Relaxed surfaces of CoIr2Rh3P3 (P4/nmm)

Miller indices refer to the conventional cell with roughly a = 3.9 Å, c = 16.3 Å. A slab's termination, or an adsorbate's site, needn't be the most stable one. Unless it was free, the lattice is the bulk crystal's, which may come from another functional.

A (001) slab (4 Co, 8 Ir, 12 P and 12 Rh atoms), relaxed in RPBE with the first 22 atoms held:
36
Lattice="5.5457 0 0 0 5.5457 0 0 0 30.8771" pbc="T T F"
Co 0 0 11.225
Co 2.773 0 11.225
Co 0 2.773 11.225
Co 2.773 2.773 11.225
P 1.386 1.386 12.465
P 4.159 4.159 12.465
Ir 0 0 13.879
Ir 2.773 0 13.879
Ir 0 2.773 13.879
Ir 2.773 2.773 13.879
P 4.159 1.386 15.28
P 1.386 4.159 15.28
Rh 0 0 16.699
Rh 2.773 0 16.699
Rh 0 2.773 16.699
Rh 2.773 2.773 16.699
P 1.386 1.386 18.095
P 4.159 4.159 18.095
Rh 0 0 19.494
Rh 2.773 0 19.494
Rh 0 2.773 19.494
Rh 2.773 2.773 19.494
P 4.159 4.159 7.465
Ir 0.039 0.039 8.616
Ir 2.734 0.039 8.616
Ir 0.039 2.734 8.616
Ir 2.734 2.734 8.616
P 4.159 1.386 9.984
P 1.386 4.159 9.984
P 4.159 1.386 20.915
P 1.386 4.159 20.915
Rh 2.793 2.793 22.255
Rh 5.526 2.793 22.255
Rh 2.793 5.526 22.255
Rh 5.526 5.526 22.255
P 1.386 1.386 23.359

A (001) slab with N added as an adsorbate (4 Co, 8 Ir, 1 N, 12 P and 12 Rh atoms), relaxed in RPBE with the first 29 atoms held:
37
Lattice="5.5457 0 0 0 5.5457 0 0 0 30.8771" pbc="T T F"
P 4.159 4.159 6.215
Ir 0.039 0.039 7.366
Ir 2.734 0.039 7.366
Ir 0.039 2.734 7.366
Ir 2.734 2.734 7.366
P 4.159 1.386 8.734
P 1.386 4.159 8.734
Co 0 0 9.975
Co 2.773 0 9.975
Co 0 2.773 9.975
Co 2.773 2.773 9.975
P 1.386 1.386 11.215
P 4.159 4.159 11.215
Ir 0 0 12.629
Ir 2.773 0 12.629
Ir 0 2.773 12.629
Ir 2.773 2.773 12.629
P 4.159 1.386 14.03
P 1.386 4.159 14.03
Rh 0 0 15.449
Rh 2.773 0 15.449
Rh 0 2.773 15.449
Rh 2.773 2.773 15.449
P 1.386 1.386 16.845
P 4.159 4.159 16.845
Rh 0 0 18.244
Rh 2.773 0 18.244
Rh 0 2.773 18.244
Rh 2.773 2.773 18.244
P 4.159 1.386 19.592
P 1.386 4.159 19.592
Rh 2.8 2.8 21.071
Rh 5.519 2.8 21.071
Rh 2.8 5.519 21.071
Rh 5.519 5.519 21.071
N 4.159 4.159 21.772
P 1.386 1.386 22.228

A (001) slab with N added as an adsorbate (4 Co, 8 Ir, 1 N, 12 P and 12 Rh atoms), relaxed in RPBE with the first 29 atoms held:
37
Lattice="5.5457 0 0 0 5.5457 0 0 0 30.8771" pbc="T T F"
P 1.386 1.386 6.268
Rh 2.793 2.793 7.372
Rh 5.526 2.793 7.372
Rh 2.793 5.526 7.372
Rh 5.526 5.526 7.372
P 4.159 1.386 8.712
P 1.386 4.159 8.712
Rh 0 0 10.133
Rh 2.773 0 10.133
Rh 0 2.773 10.133
Rh 2.773 2.773 10.133
P 1.386 1.386 11.532
P 4.159 4.159 11.532
Rh 0 0 12.928
Rh 2.773 0 12.928
Rh 0 2.773 12.928
Rh 2.773 2.773 12.928
P 4.159 1.386 14.347
P 1.386 4.159 14.347
Ir 0 0 15.748
Ir 2.773 0 15.748
Ir 0 2.773 15.748
Ir 2.773 2.773 15.748
P 1.386 1.386 17.162
P 4.159 4.159 17.162
Co 0 0 18.402
Co 2.773 0 18.402
Co 0 2.773 18.402
Co 2.773 2.773 18.402
P 4.159 1.386 19.582
P 1.386 4.159 19.581
Ir 0.02 0.019 21.073
Ir 2.753 0.019 21.073
Ir 0.02 2.751 21.073
Ir 2.752 2.751 21.073
N 1.386 1.387 21.827
P 4.159 4.158 22.299

A (001) slab with O added as an adsorbate (4 Co, 8 Ir, 1 O, 12 P and 12 Rh atoms), relaxed in RPBE with the first 29 atoms held:
37
Lattice="5.5457 0 0 0 5.5457 0 0 0 30.8771" pbc="T T F"
P 1.386 1.386 6.268
Rh 2.793 2.793 7.372
Rh 5.526 2.793 7.372
Rh 2.793 5.526 7.372
Rh 5.526 5.526 7.372
P 4.159 1.386 8.712
P 1.386 4.159 8.712
Rh 0 0 10.133
Rh 2.773 0 10.133
Rh 0 2.773 10.133
Rh 2.773 2.773 10.133
P 1.386 1.386 11.532
P 4.159 4.159 11.532
Rh 0 0 12.928
Rh 2.773 0 12.928
Rh 0 2.773 12.928
Rh 2.773 2.773 12.928
P 4.159 1.386 14.347
P 1.386 4.159 14.347
Ir 0 0 15.748
Ir 2.773 0 15.748
Ir 0 2.773 15.748
Ir 2.773 2.773 15.748
P 1.386 1.386 17.162
P 4.159 4.159 17.162
Co 0 0 18.402
Co 2.773 0 18.402
Co 0 2.773 18.402
Co 2.773 2.773 18.402
P 4.159 1.387 19.645
P 1.386 4.159 19.645
Ir 0.046 0.046 21.006
Ir 2.727 0.046 21.006
Ir 0.046 2.726 21.007
Ir 2.726 2.727 21.006
P 4.159 4.159 22.182
O 4.159 4.16 23.684

A (001) slab with O added as an adsorbate (4 Co, 8 Ir, 1 O, 12 P and 12 Rh atoms), relaxed in RPBE with the first 29 atoms held:
37
Lattice="5.5457 0 0 0 5.5457 0 0 0 30.8771" pbc="T T F"
P 4.159 4.159 6.215
Ir 0.039 0.039 7.366
Ir 2.734 0.039 7.366
Ir 0.039 2.734 7.366
Ir 2.734 2.734 7.366
P 4.159 1.386 8.734
P 1.386 4.159 8.734
Co 0 0 9.975
Co 2.773 0 9.975
Co 0 2.773 9.975
Co 2.773 2.773 9.975
P 1.386 1.386 11.215
P 4.159 4.159 11.215
Ir 0 0 12.629
Ir 2.773 0 12.629
Ir 0 2.773 12.629
Ir 2.773 2.773 12.629
P 4.159 1.386 14.03
P 1.386 4.159 14.03
Rh 0 0 15.449
Rh 2.773 0 15.449
Rh 0 2.773 15.449
Rh 2.773 2.773 15.449
P 1.386 1.386 16.845
P 4.159 4.159 16.845
Rh 0 0 18.244
Rh 2.773 0 18.244
Rh 0 2.773 18.244
Rh 2.773 2.773 18.244
P 4.159 1.387 19.666
P 1.386 4.16 19.666
Rh 2.801 2.802 21.003
Rh 5.517 2.802 21.003
Rh 2.801 5.518 21.003
Rh 5.517 5.518 21.003
P 1.386 1.387 22.172
O 1.387 1.386 23.677
